Relaxed point defects in K2CdGeTe4 (I-42m)

Each is one defect in a periodic cell, named by the atoms that it adds and removes. Nearby atoms may have rearranged, and its site needn't be the most stable one. Unless it was free, the lattice is the bulk crystal's, which may come from another functional.

Te in place of one K atom (Cd6Ge6K11Te25, charge +3), loosely relaxed in r2SCAN:
48
Lattice="-8.6481 8.6481 0 8.6481 8.6481 0 4.3241 4.3241 -10.9127" pbc="T T T"
K 8.431 12.831 -10.888
Cd 4.272 12.886 -10.879
K 4.216 17.089 -10.884
Ge 8.468 8.715 -10.832
Te -1.382 10.112 -9.423
Te 1.536 7.104 -9.346
Te 5.541 5.785 -9.17
Te 6.951 10.089 -9.237
Te 1.271 15.904 -9.245
Te 5.79 14.454 -8.961
Te 11.377 11.414 -8.805
Te 2.819 11.644 -8.755
K 4.235 8.777 -7.358
Ge 4.138 4.399 -7.319
K 8.536 13.009 -7.293
K 4.395 17.266 -7.289
Cd 8.465 8.737 -7.228
Ge 4.381 13.057 -7.22
K 0.094 13.218 -7.173
Cd -0.213 9.005 -7.138
Te -2.855 11.767 -5.772
Te 2.774 5.902 -5.71
Te 5.833 11.496 -5.688
Te 3.042 14.5 -5.478
Te 1.598 18.8 -5.438
Te -1.416 7.271 -5.274
Te 1.463 10.235 -5.269
Te 7.221 7.354 -4.93
K 0.057 4.347 -3.752
Cd 4.178 4.419 -3.694
K 4.138 8.64 -3.663
K -4.197 8.835 -3.722
Ge 0.421 17.313 -3.678
Ge 0.031 8.716 -3.631
Cd 4.432 12.841 -3.622
K 0.014 13.013 -3.569
Te 1.357 7.162 -2.024
Te 7.316 9.917 -2.024
Te -1.443 10.13 -2.01
Te 1.742 15.807 -2.003
Te 5.634 5.736 -1.632
Te 2.905 11.473 -1.602
Te 2.676 2.904 -1.542
Te -2.472 5.448 -1.495
Te -0.42 3.246 -0.118
K -4.109 8.649 -0.045
Ge 4.372 12.9 -0.043
Cd -0.035 16.697 -0.026

Te in place of one K atom (Cd6Ge6K11Te25, charge -1), relaxed in r2SCAN:
48
Lattice="-8.6481 8.6481 0 8.6481 8.6481 0 4.3241 4.3241 -10.9127" pbc="T T T"
K -0.046 12.941 -10.898
Cd 12.824 12.96 -10.902
Te 5.019 8.964 -10.445
Te 7.321 10.016 -9.497
Te 1.411 7.192 -9.32
Te -1.471 10.106 -9.298
Te 1.546 15.781 -9.307
Te 5.768 14.366 -8.984
Te 5.6 5.818 -8.935
Te 11.4 11.442 -8.87
Te 2.668 11.66 -8.782
Cd -0.092 8.553 -7.297
K 4.085 8.637 -7.287
Ge -4.295 12.856 -7.282
Ge 4.262 13.044 -7.285
K -0.179 13.062 -7.286
Cd -0.022 17.096 -7.302
K 4.343 17.235 -7.311
K 8.609 13.077 -7.135
Te -2.807 11.349 -5.663
Te 5.723 11.556 -5.703
Te 2.914 5.69 -5.633
Te 2.863 14.504 -5.618
Te 10.012 10.081 -5.365
Te 1.413 10.184 -5.445
Te 7.121 7.165 -5.246
Te -1.403 7.166 -5.142
K -4.317 8.627 -3.678
K 4.264 8.74 -3.725
Ge 8.607 8.65 -3.657
Ge 0.081 8.762 -3.673
Cd -4.201 12.88 -3.718
K 0.066 12.967 -3.663
Cd 4.31 12.981 -3.637
K 0.174 4.33 -3.182
Te 1.517 7.338 -2.057
Te 7.139 10.088 -2.056
Te -1.433 10.127 -2.044
Te 1.423 15.89 -2.01
Te -2.735 14.44 -1.791
Te -2.866 5.797 -1.674
Te -5.579 11.399 -1.71
Te 2.852 11.536 -1.59
Ge -4.074 12.861 -0.189
K 4.325 8.672 -0.055
Ge -4.307 4.364 -0.018
Cd -0.134 8.521 -0.016
K 0.021 12.999 -0.017

Te in place of one K atom (Cd6Ge6K11Te25, charge +2, atomic moments summing to 0.6 μB), relaxed in r2SCAN:
48
Lattice="-8.6481 8.6481 0 8.6481 8.6481 0 4.3241 4.3241 -10.9127" pbc="T T T"
Cd 12.912 12.955 -10.886
Te 4.911 9.396 -10.636
Te 1.53 7.223 -9.303
Te -1.401 10.097 -9.297
Te 7.272 10.121 -9.279
Te 1.448 15.79 -9.338
Te 3.157 11.358 -9.089
Te 5.857 14.457 -8.983
Te 11.428 11.467 -8.874
Te -2.9 14.319 -8.88
Cd -0.043 8.518 -7.309
K 4.272 8.456 -7.269
Ge 4.519 12.904 -7.348
K 4.353 17.278 -7.309
Ge 4.26 4.262 -7.239
K -0.126 12.824 -7.245
K 8.666 13.087 -7.225
Cd 0.083 16.912 -7.139
Te 2.868 14.244 -5.844
Te 5.868 11.487 -5.657
Te 2.824 5.755 -5.628
Te -2.996 11.456 -5.56
Te 10.03 10.052 -5.373
Te 1.408 10.085 -5.323
Te -1.524 7.141 -5.24
Te -1.506 15.739 -5.138
K -4.411 8.521 -3.717
Ge -0.131 8.718 -3.732
K 4.368 8.791 -3.696
Cd 4.318 12.928 -3.67
Cd 4.155 4.274 -3.617
Ge 8.638 8.652 -3.624
K 0.06 12.944 -3.622
K -0.033 4.359 -3.522
Te 1.455 7.39 -2.105
Te -1.591 10.168 -2.094
Te 7.273 10.156 -2.005
Te 1.442 15.854 -2.012
Te -2.815 5.738 -1.676
Te -2.887 14.395 -1.743
Te 2.881 11.532 -1.589
Te 2.561 3.037 -1.337
K -4.424 8.599 -0.059
K 4.459 8.717 -0.052
Cd 0.021 8.952 -0.133
Ge -4.255 4.327 0
Ge -4.228 12.975 -0.049
K 0.02 13.089 -0.018

Te in place of one Cd atom (Cd5Ge6K12Te25, charge +1, atomic moments summing to 0.6 μB), loosely relaxed in r2SCAN:
48
Lattice="-8.6481 8.6481 0 8.6481 8.6481 0 4.3241 4.3241 -10.9127" pbc="T T T"
Ge 0.018 8.67 -10.911
K 4.329 8.708 -10.871
Cd 4.298 12.943 -10.875
K 0.073 12.972 -10.873
Te 1.466 7.21 -9.29
Te -1.441 10.128 -9.292
Te 7.228 10.155 -9.34
Te 1.513 15.884 -9.337
Te 5.781 14.427 -8.905
Te 2.879 11.519 -8.817
Te 11.595 11.634 -8.822
Te -2.693 14.587 -8.545
Cd 8.683 8.683 -7.367
Cd -0.039 8.611 -7.262
K 8.594 13.03 -7.251
K 4.374 17.254 -7.26
K 4.219 8.715 -7.236
K 0.078 12.862 -7.233
Ge 4.348 12.995 -7.227
Ge 4.414 4.418 -7.129
Te 2.837 5.771 -5.582
Te 7.08 7.085 -5.623
Te -2.884 11.48 -5.586
Te 5.799 11.508 -5.603
Te 2.867 14.451 -5.607
Te 1.447 10.088 -5.282
Te 10.097 10.122 -5.322
Te -1.458 7.188 -5.192
Ge -0.102 17.189 -3.897
K 4.287 8.535 -3.685
K -0.106 12.922 -3.691
K 0.04 4.345 -3.614
K -4.281 8.721 -3.632
Ge 0.015 8.659 -3.608
Cd -4.384 12.91 -3.587
Cd 4.269 12.922 -3.626
Te 1.501 15.769 -2.237
Te 7.154 10.072 -2.102
Te 1.454 7.206 -1.979
Te -1.431 10.108 -1.978
Te -2.878 5.769 -1.676
Te 5.784 5.789 -1.692
Te 2.863 11.508 -1.56
Te 2.846 2.848 -1.535
Te -0.031 17.19 -0.187
Ge 4.356 4.355 -0.019
K 4.276 8.667 -0.02
K 0.026 12.959 -0.035

Te in place of one Ge atom (Cd6Ge5K12Te25, charge +2), relaxed in r2SCAN:
48
Lattice="-8.6481 8.6481 0 8.6481 8.6481 0 4.3241 4.3241 -10.9127" pbc="T T T"
K 0.29 12.936 -10.898
K 4.308 17.237 -10.911
Ge 8.646 8.698 -10.693
Cd 4.783 12.392 -10.626
Te 5.989 6.048 -9.589
Te 1.444 7.199 -9.374
Te -1.472 10.156 -9.378
Te 7.157 10.2 -9.181
Te 1.469 15.913 -9.114
Te 5.735 14.435 -8.981
Te 11.512 11.605 -8.892
Te 2.851 11.451 -8.804
Cd -0.106 8.577 -7.404
K 4.366 8.541 -7.327
K -0.125 12.991 -7.294
Ge 4.326 12.991 -7.268
K 8.62 13.011 -7.28
Te -4.132 13.085 -7.255
Cd 8.529 8.617 -7.165
K 4.344 17.395 -7.222
Te 5.77 11.53 -5.67
Te 2.855 14.453 -5.71
Te 1.472 10.044 -5.49
Te 2.847 5.756 -5.449
Te -1.484 7.13 -5.323
Te 10.057 10.081 -5.257
Te 7.092 7.107 -5.185
Te -2.652 11.24 -4.862
Ge 0.007 8.656 -3.851
K -0.108 4.251 -3.661
K 4.28 8.792 -3.69
Cd 4.237 12.913 -3.694
K 0.259 13.012 -3.698
Cd 4.543 4.578 -3.552
K -4.483 8.426 -3.628
Ge 8.6 8.622 -3.637
Te -1.55 10.232 -2.442
Te 1.41 7.221 -2.175
Te 7.103 10.107 -2.096
Te 1.382 15.832 -1.995
Te -2.911 5.773 -1.765
Te 2.828 11.516 -1.601
Te 5.764 5.806 -1.416
Te -5.86 11.422 -1.179
K -0.156 4.423 -0.063
Cd 8.539 8.681 -0.103
Ge 4.323 13.009 -0.062
K 4.301 8.711 -0.032

Te in place of one Ge atom (Cd6Ge5K12Te25, charge +1, atomic moments summing to 0.6 μB), relaxed in r2SCAN:
48
Lattice="-8.6481 8.6481 0 8.6481 8.6481 0 4.3241 4.3241 -10.9127" pbc="T T T"
Ge 8.673 8.696 -10.767
Cd 4.597 12.605 -10.751
Te 1.459 7.203 -9.359
Te -1.454 10.144 -9.372
Te -2.698 14.571 -9.381
Te 7.184 10.175 -9.214
Te 1.491 15.896 -9.177
Te 5.765 14.443 -8.98
Te 2.834 20.111 -8.962
Te 2.853 11.492 -8.831
Cd -0.08 8.594 -7.386
K 4.36 8.524 -7.304
K -0.147 12.977 -7.269
Ge 4.337 13.005 -7.278
K 8.7 13.008 -7.271
Cd 8.568 8.616 -7.198
Te -4.227 13.06 -7.237
K 4.374 17.395 -7.229
Te 5.773 11.53 -5.681
Te 2.865 14.442 -5.688
Te 1.472 10.073 -5.457
Te 2.757 5.867 -5.312
Te -1.488 7.138 -5.326
Te 10.091 10.096 -5.275
Te 7.133 7.154 -5.176
Te -2.679 11.326 -4.971
Ge -0.003 8.663 -3.836
K 4.306 8.77 -3.65
Cd 4.255 12.913 -3.682
K 0.217 13.021 -3.677
K -0.088 4.275 -3.641
K -4.433 8.489 -3.643
Ge 8.638 8.647 -3.63
Cd 4.253 4.351 -3.443
Te -1.542 10.218 -2.426
Te 1.394 7.241 -2.134
Te 7.157 10.11 -2.049
Te 1.426 15.835 -2.01
Te -2.885 5.771 -1.745
Te 2.839 11.502 -1.597
Te 5.78 5.792 -1.518
Te -5.808 11.477 -1.341
Cd 8.578 8.632 -0.059
Ge 4.334 13 -0.059
K -0.065 4.397 -0.045
K -4.089 8.645 -0.025
K 4.309 8.665 -0.031
K -0.032 12.895 -0.023

K in place of one Te atom (Cd6Ge6K13Te23, charge +1), relaxed in r2SCAN:
48
Lattice="-8.6481 8.6481 0 8.6481 8.6481 0 4.3241 4.3241 -10.9127" pbc="T T T"
Cd 4.373 13.021 -10.882
K 8.499 12.98 -10.796
K 4.342 17.149 -10.792
Ge 0.022 17.315 -10.784
K 5.439 5.463 -10.279
Te 1.564 7.278 -9.322
Te -1.358 10.201 -9.31
Te 7.149 10.028 -9.166
Te 1.383 15.794 -9.168
Te 5.841 14.483 -8.893
Te 2.929 11.57 -8.803
Te 2.878 20.171 -8.669
Ge 4.573 4.593 -7.289
Cd 0.018 8.645 -7.28
K 4.249 8.654 -7.154
K 0.023 12.892 -7.154
Ge 4.404 13.043 -7.233
K 8.688 13.047 -7.21
K 4.407 17.336 -7.21
Cd -0.057 17.234 -7.139
Te 2.835 5.803 -5.599
Te -2.843 11.502 -5.612
Te 5.824 11.54 -5.645
Te 2.906 14.473 -5.648
Te 1.49 10.129 -5.291
Te 1.459 18.747 -5.261
Te -1.414 7.229 -5.198
Te -1.482 15.797 -5.092
Cd 4.259 4.257 -3.746
Cd 4.238 12.88 -3.67
K 0.06 4.33 -3.631
K -4.303 8.723 -3.634
Ge 0.059 8.701 -3.625
K 4.319 8.701 -3.585
K 0.076 12.963 -3.578
Ge 0.034 17.325 -3.583
Te 1.508 7.264 -1.985
Te -1.376 10.158 -1.992
Te 7.216 10.092 -1.92
Te 1.446 15.872 -1.909
Te -2.85 5.792 -1.825
Te -2.907 14.381 -1.641
Te 2.935 2.936 -1.547
Te 2.906 11.547 -1.512
Cd 7.597 7.6 -0.485
K -0.072 4.779 -0.075
K -3.874 8.57 -0.07
Ge -4.218 4.426 -0.036

K in place of one Te atom (Cd6Ge6K13Te23, charge +3), loosely relaxed in r2SCAN:
48
Lattice="-8.6481 8.6481 0 8.6481 8.6481 0 4.3241 4.3241 -10.9127" pbc="T T T"
K 8.433 12.987 -10.853
K 4.347 17.074 -10.849
Ge -0.001 17.277 -10.758
K 5.508 5.52 -9.744
Te 1.568 7.288 -9.352
Te -1.362 10.211 -9.347
Te 7.117 10.023 -9.187
Te 1.382 15.751 -9.176
Te 5.829 14.467 -8.999
Te 2.937 11.581 -8.889
Te 2.623 19.914 -8.815
Cd -0.006 8.638 -7.328
Ge 4.406 13.044 -7.316
K 8.538 13.173 -7.291
K 4.52 17.168 -7.291
K 4.212 8.81 -7.209
K 0.159 12.856 -7.207
Cd -0.051 17.239 -7.22
Ge -5.148 12.134 -6.546
Te 5.845 11.575 -5.701
Te 2.934 14.484 -5.705
Te 2.819 5.759 -5.606
Te -2.884 11.449 -5.596
Te 10.222 10.223 -5.485
Te 1.49 10.142 -5.359
Te -1.405 7.24 -5.239
Te -1.291 15.996 -4.983
K 0.02 4.416 -3.706
K -4.226 8.67 -3.701
Ge 0.076 8.718 -3.682
Cd 4.297 12.938 -3.714
K 4.42 8.963 -3.564
Cd -4.247 13.045 -3.578
K 0.317 13.063 -3.559
Ge 0.208 17.493 -3.444
Te 1.552 7.286 -2.08
Te -1.355 10.198 -2.082
Te -2.812 5.832 -1.846
Te 7.362 10.252 -1.821
Te 1.605 16.006 -1.806
Te 2.937 2.936 -1.575
Te 2.945 11.586 -1.55
Te -2.843 14.424 -1.514
Cd 7.731 7.734 -0.529
K -0.035 4.784 -0.154
Ge -4.187 4.46 -0.081
K -3.859 8.607 -0.149
Cd 0.035 8.682 -0.071

K in place of one Te atom (Cd6Ge6K13Te23, charge +2, atomic moments summing to 0.6 μB), relaxed in r2SCAN:
48
Lattice="-8.6481 8.6481 0 8.6481 8.6481 0 4.3241 4.3241 -10.9127" pbc="T T T"
K 8.477 12.988 -10.819
K 4.355 17.125 -10.812
Ge 0.017 17.308 -10.772
K 5.443 5.465 -10.157
Te 1.57 7.281 -9.327
Te -1.354 10.217 -9.322
Te 7.155 10.028 -9.154
Te 1.382 15.798 -9.156
Te 5.841 14.482 -8.925
Te 2.945 11.595 -8.832
Te 2.793 20.083 -8.711
Cd 0.018 8.657 -7.306
K 4.25 8.746 -7.162
K 0.104 12.904 -7.154
Ge 4.412 13.056 -7.246
K 8.653 13.059 -7.223
K 4.417 17.297 -7.222
Ge 4.305 4.304 -7.145
Cd -0.053 17.236 -7.119
Te 5.833 11.553 -5.656
Te 2.915 14.483 -5.653
Te 2.857 5.839 -5.601
Te -2.809 11.506 -5.6
Te 1.491 10.135 -5.317
Te -1.408 7.237 -5.226
Te 1.466 18.758 -5.24
Te -1.476 15.804 -5.063
Cd 4.271 4.272 -3.69
Ge 0.065 8.705 -3.655
Cd 4.247 12.889 -3.677
K -0.014 4.315 -3.628
K -4.326 8.641 -3.63
K 4.358 8.79 -3.572
K 0.165 12.998 -3.566
Ge 0.045 17.336 -3.562
Te 1.519 7.259 -2.041
Te -1.379 10.168 -2.046
Te 7.236 10.108 -1.886
Te 1.465 15.896 -1.871
Te -2.851 5.796 -1.824
Te -2.903 14.376 -1.628
Te 2.929 2.929 -1.545
Te 2.913 11.552 -1.52
Cd 7.609 7.611 -0.533
K -0.065 4.798 -0.084
K -3.856 8.581 -0.08
Ge -4.214 4.429 -0.043
Cd 0.056 8.704 -0.01

K in place of one Cd atom (Cd5Ge6K13Te24, charge -1), loosely relaxed in r2SCAN:
48
Lattice="-8.6481 8.6481 0 8.6481 8.6481 0 4.3241 4.3241 -10.9127" pbc="T T T"
K 4.299 8.613 -10.911
Ge 0.016 8.658 -10.886
Cd 4.277 12.926 -10.891
Te 1.466 7.195 -9.259
Te -1.449 10.104 -9.254
Te 7.215 10.123 -9.342
Te 1.48 15.846 -9.344
Te 5.788 14.437 -8.984
Te 2.842 11.497 -8.865
Te -2.772 14.514 -8.647
Te 2.759 20.051 -8.531
Cd -0.043 8.596 -7.252
Ge 4.339 12.997 -7.294
Cd -0.049 17.236 -7.314
K 4.332 8.677 -7.247
Ge -4.308 12.979 -7.219
K 0.033 12.98 -7.24
K 8.606 13.015 -7.243
K 4.363 17.245 -7.241
Te 5.78 11.549 -5.651
Te 2.879 5.801 -5.595
Te -2.841 11.523 -5.588
Te 2.896 14.429 -5.634
Te 10.081 10.082 -5.398
Te 1.45 10.092 -5.301
Te -1.468 15.825 -5.297
Te -1.462 7.181 -5.172
K 0.112 4.315 -3.673
K 4.317 8.613 -3.68
K -4.331 8.753 -3.671
K -0.043 12.955 -3.678
Ge 0.011 17.302 -3.71
Cd 4.297 4.296 -3.625
Ge 0.023 8.668 -3.615
Cd 4.289 12.923 -3.635
Te 7.08 10.241 -2.356
Te 1.589 15.72 -2.35
Te 1.463 7.213 -1.987
Te -1.438 10.108 -1.989
Te -2.837 14.455 -1.684
Te -2.88 5.764 -1.648
Te -5.777 11.514 -1.568
Te 2.863 11.509 -1.551
K -4.367 8.62 -0.001
K 8.601 8.61 -0.036
K 4.379 8.662 -0.001
Ge -4.28 13.007 -0.025
K 0.017 13.034 -0.004

Cd in place of one Te atom (Cd7Ge6K12Te23, charge +2), relaxed in r2SCAN:
48
Lattice="-8.6481 8.6481 0 8.6481 8.6481 0 4.3241 4.3241 -10.9127" pbc="T T T"
K 4.27 9.057 -10.91
K 0.393 12.913 -10.899
K 8.39 12.961 -10.803
K 4.312 17.048 -10.801
Ge 8.48 8.479 -10.607
Cd 5.231 5.246 -10.34
Te 1.542 7.281 -9.348
Te -1.359 10.184 -9.331
Te 7.18 10.09 -9.045
Te 1.434 15.822 -9.041
Te 5.838 14.484 -8.944
Te 2.951 11.603 -8.832
Te 11.253 11.263 -8.635
Ge 4.392 4.408 -7.864
Cd 0.027 8.655 -7.311
K 4.342 8.824 -7.256
Ge 4.421 13.071 -7.253
K 0.18 12.986 -7.239
K 8.645 13.16 -7.216
K 4.499 17.292 -7.214
Cd 8.678 8.679 -7.044
Te 3.036 5.906 -6.098
Te -2.761 11.692 -6.108
Te 5.875 11.605 -5.647
Te 2.956 14.524 -5.643
Te 1.512 10.153 -5.353
Te -1.395 7.252 -5.218
Te 1.449 18.739 -5.057
Te -1.439 15.855 -4.94
Cd 5.06 5.068 -4.368
Ge 0.088 8.732 -3.676
Cd 4.311 12.958 -3.664
K 0.1 4.367 -3.595
K -4.267 8.766 -3.592
K 4.351 8.924 -3.59
K 0.265 12.989 -3.584
Ge 0.052 17.338 -3.328
Te 1.534 7.271 -2.06
Te -1.371 10.186 -2.066
Te -2.822 5.828 -1.789
Te 7.239 10.038 -1.581
Te 2.914 11.569 -1.572
Te -3.146 14.125 -1.608
Te 1.385 15.882 -1.566
Te 2.587 2.592 -1.05
Cd 7.349 7.36 -0.434
Ge -4.225 4.422 -0.06
Cd 0.036 8.684 -0.03

Cd in place of one Te atom (Cd7Ge6K12Te23, charge +4), relaxed in r2SCAN:
48
Lattice="-8.6481 8.6481 0 8.6481 8.6481 0 4.3241 4.3241 -10.9127" pbc="T T T"
K 8.356 12.939 -10.882
K 4.275 16.947 -10.862
Ge 0.004 17.292 -10.764
Cd 5.049 5.14 -9.934
Te 1.52 7.255 -9.49
Te -1.379 10.204 -9.54
Te 7.184 10.052 -9.139
Te 1.423 15.851 -9.127
Te 5.801 14.462 -9.017
Te 2.919 11.558 -8.91
Te 11.29 11.38 -8.442
Ge 4.317 4.542 -7.447
K 4.371 8.745 -7.342
K 0.11 12.942 -7.322
Ge 4.369 13.053 -7.338
K 8.512 13.116 -7.265
K 4.642 17.325 -7.266
Cd -0.025 17.254 -7.142
Cd 0.643 8.032 -6.971
Te -2.81 11.82 -5.795
Te 2.928 5.983 -5.741
Te 5.799 11.567 -5.718
Te 2.905 14.538 -5.741
Te 1.495 10.187 -5.404
Te 10.164 10.288 -5.304
Te -1.432 7.244 -5.227
Te 7.295 7.329 -4.852
Cd 4.102 4.16 -3.78
Cd 4.273 12.983 -3.778
Ge 0.061 8.767 -3.706
Ge 8.613 9.115 -3.66
K -0.016 4.435 -3.649
K -4.322 8.674 -3.641
K 4.332 8.872 -3.634
K 0.171 13.023 -3.63
Te 1.515 7.291 -2.126
Te -1.404 10.21 -2.138
Te -2.825 5.838 -1.861
Te 2.895 11.566 -1.674
Te -2.94 14.324 -1.684
Te -5.744 11.55 -1.52
Te 7.545 10.023 -1.444
Te 1.698 15.932 -0.673
Cd -1.236 15.982 -0.282
Ge 4.439 13.036 -0.23
K 0.047 4.737 -0.109
Cd -0.002 8.664 -0.093
K -3.804 8.76 -0.091

Cd in place of one Te atom (Cd7Ge6K12Te23, charge +3, atomic moments summing to 0.6 μB), loosely relaxed in r2SCAN:
48
Lattice="-8.6481 8.6481 0 8.6481 8.6481 0 4.3241 4.3241 -10.9127" pbc="T T T"
K 4.282 9.055 -10.893
K 0.413 12.929 -10.883
K 8.388 12.971 -10.798
K 4.313 17.043 -10.792
Ge 8.463 8.466 -10.606
Cd 5.264 5.262 -10.493
Te 1.552 7.258 -9.302
Te -1.394 10.2 -9.3
Te 7.174 10.092 -9.056
Te 1.43 15.82 -9.054
Te 5.821 14.468 -8.925
Te 2.943 11.591 -8.812
Te 2.594 19.885 -8.685
Ge -4.255 13.037 -8.055
Cd -0.027 8.616 -7.298
K 4.373 8.816 -7.237
K 0.163 13.024 -7.222
Ge 4.411 13.055 -7.229
K 8.603 13.11 -7.208
K 4.462 17.248 -7.206
Cd 8.713 8.716 -7.075
Te 3.102 5.765 -6.144
Te -2.895 11.748 -6.125
Te 5.864 11.598 -5.61
Te 2.953 14.507 -5.605
Te 1.486 10.131 -5.368
Te -1.411 7.231 -5.183
Te 1.459 18.745 -5.06
Te -1.413 15.88 -4.985
Cd 5.191 5.194 -4.33
Ge 0.076 8.729 -3.66
K 0.08 4.362 -3.56
K -4.276 8.741 -3.557
K 4.335 8.987 -3.564
K 0.336 12.975 -3.561
Cd 4.325 12.964 -3.624
Ge 0.056 17.35 -3.342
Te 1.548 7.281 -2.064
Te -1.369 10.2 -2.061
Te -2.811 5.836 -1.739
Te 5.474 5.484 -1.597
Te 7.244 10.045 -1.6
Te 1.388 15.889 -1.596
Te 2.929 11.596 -1.508
Te -6.033 11.259 -1.122
Cd 7.341 7.348 -0.484
Ge -4.211 4.449 -0.009
Cd 0.026 8.672 -0.021

Cd in place of one Te atom (Cd7Ge6K12Te23, charge +1, atomic moments summing to 0.6 μB), relaxed in r2SCAN:
48
Lattice="-8.6481 8.6481 0 8.6481 8.6481 0 4.3241 4.3241 -10.9127" pbc="T T T"
K 4.262 9.03 -10.893
K 0.375 12.907 -10.889
K 8.427 12.959 -10.799
K 4.306 17.083 -10.796
Ge 8.481 8.492 -10.631
Cd 5.209 5.217 -10.381
Te 1.543 7.278 -9.298
Te -1.36 10.183 -9.295
Te 7.157 10.103 -9.055
Te 1.437 15.815 -9.055
Te 5.838 14.492 -8.935
Te 2.942 11.59 -8.814
Te 11.261 11.262 -8.704
Ge 4.395 4.395 -7.872
Cd 0.036 8.671 -7.284
K 4.362 8.8 -7.229
K 0.16 13.012 -7.218
Ge 4.418 13.068 -7.233
K 8.643 13.113 -7.208
K 4.446 17.297 -7.205
Cd 8.698 8.71 -7.067
Te 3.015 5.882 -6.097
Te -2.771 11.662 -6.1
Te 5.868 11.595 -5.612
Te 2.951 14.523 -5.609
Te 1.528 10.168 -5.317
Te -1.404 7.245 -5.207
Te 1.503 18.796 -5.129
Te -1.438 15.833 -5.033
Cd 5.098 5.099 -4.405
Ge 0.086 8.729 -3.665
K 0.09 4.346 -3.579
K -4.292 8.749 -3.576
K 4.374 8.904 -3.568
K 0.244 13.008 -3.566
Cd 4.307 12.955 -3.636
Ge 0.068 17.361 -3.375
Te 1.531 7.265 -2.037
Te -1.377 10.185 -2.046
Te -2.822 5.828 -1.758
Te 5.51 5.531 -1.65
Te 7.207 10.093 -1.612
Te 2.904 11.552 -1.553
Te 1.439 15.842 -1.617
Te 2.574 2.577 -1.054
Cd 7.396 7.395 -0.512
Ge -4.233 4.408 -0.029
Cd 0.03 8.68 -0.009

Cd in place of one K atom (Cd7Ge6K11Te24, charge +1), relaxed in r2SCAN:
48
Lattice="-8.6481 8.6481 0 8.6481 8.6481 0 4.3241 4.3241 -10.9127" pbc="T T T"
Ge 0.055 8.566 -10.856
Ge 8.523 8.739 -10.881
Cd 4.267 12.909 -10.878
Te -1.407 10.126 -9.355
Te 1.368 15.9 -9.337
Te 5.614 5.837 -9.19
Te 1.411 7.093 -9.185
Te 7.114 10.17 -9.232
Te 5.764 14.474 -8.944
Te 11.441 11.466 -8.82
Te 2.809 11.665 -8.747
K 4.304 8.766 -7.471
Ge 4.24 4.427 -7.342
Cd 8.582 8.686 -7.286
K 8.594 13.018 -7.275
K 4.37 17.292 -7.273
Cd -0.071 8.765 -7.221
Ge 4.365 13.076 -7.2
K 0.024 13.198 -7.227
Te 2.818 5.884 -5.719
Te 5.84 11.528 -5.675
Te -2.89 11.689 -5.735
Te 3.037 14.493 -5.439
Te 1.45 10.205 -5.308
Te 1.503 18.773 -5.338
Te -1.435 7.254 -5.222
Te -1.428 15.839 -5.201
Cd 4.143 4.336 -3.679
K 4.228 8.62 -3.749
K -4.263 8.811 -3.684
Ge 0.162 17.249 -3.704
K 0.048 4.331 -3.645
Ge 0.027 8.733 -3.633
K -0.006 12.968 -3.625
Cd 4.546 12.921 -3.546
Te 7.146 9.885 -2.097
Te 1.405 7.227 -2.024
Te -1.454 10.142 -1.995
Te 1.596 15.809 -2.043
Te 5.662 5.742 -1.702
Te 2.928 11.53 -1.603
Te 2.612 2.971 -1.497
Te -2.397 5.423 -1.343
Cd -0.549 3.098 -0.121
Cd -0.094 16.916 -0.064
K 4.219 8.586 -0.021
K -4.233 8.652 -0.045
K -0.03 12.906 -0.008

Cd in place of one Ge atom (Cd7Ge5K12Te24, charge -2), relaxed in r2SCAN:
48
Lattice="-8.6481 8.6481 0 8.6481 8.6481 0 4.3241 4.3241 -10.9127" pbc="T T T"
Cd 4.3 4.302 -10.838
Ge 0.031 8.663 -10.849
Cd 4.274 12.922 -10.811
Te 7.197 10.114 -9.378
Te 1.467 15.847 -9.379
Te 1.464 7.197 -9.228
Te -1.433 10.104 -9.234
Te -2.746 14.547 -9.145
Te 2.748 20.042 -9.053
Te 5.783 14.418 -8.865
Te 2.847 11.491 -8.746
Cd -0.078 17.216 -7.377
Cd 4.351 4.358 -7.302
K 4.368 8.519 -7.279
K -0.126 13.018 -7.285
K 8.755 12.958 -7.281
K 4.318 17.396 -7.283
Cd -0.046 8.589 -7.188
Ge 4.343 12.984 -7.205
Te 5.795 11.523 -5.593
Te 2.881 14.448 -5.602
Te 2.73 5.934 -5.539
Te -2.718 11.384 -5.537
Te 1.425 18.716 -5.409
Te 1.449 10.097 -5.248
Te -1.471 15.823 -5.25
Te -1.473 7.175 -5.116
Cd 4.305 4.308 -3.838
K 0.126 4.344 -3.652
K -4.3 8.779 -3.655
Ge 0.017 17.309 -3.691
K 4.257 8.576 -3.643
K -0.076 12.905 -3.645
Cd 4.276 12.927 -3.593
Ge 0.018 8.665 -3.548
Te 7.22 10.111 -2.08
Te 1.464 15.864 -2.078
Te 1.445 7.211 -1.884
Te -1.435 10.096 -1.885
Te -2.876 14.418 -1.796
Te 2.899 2.9 -1.712
Te -2.876 5.766 -1.634
Te 2.866 11.511 -1.508
Ge 4.351 4.351 -0.106
K 0.028 4.237 -0.018
K 4.446 8.599 -0.008
K -4.409 8.669 -0.02
K -0.041 13.096 -0.014
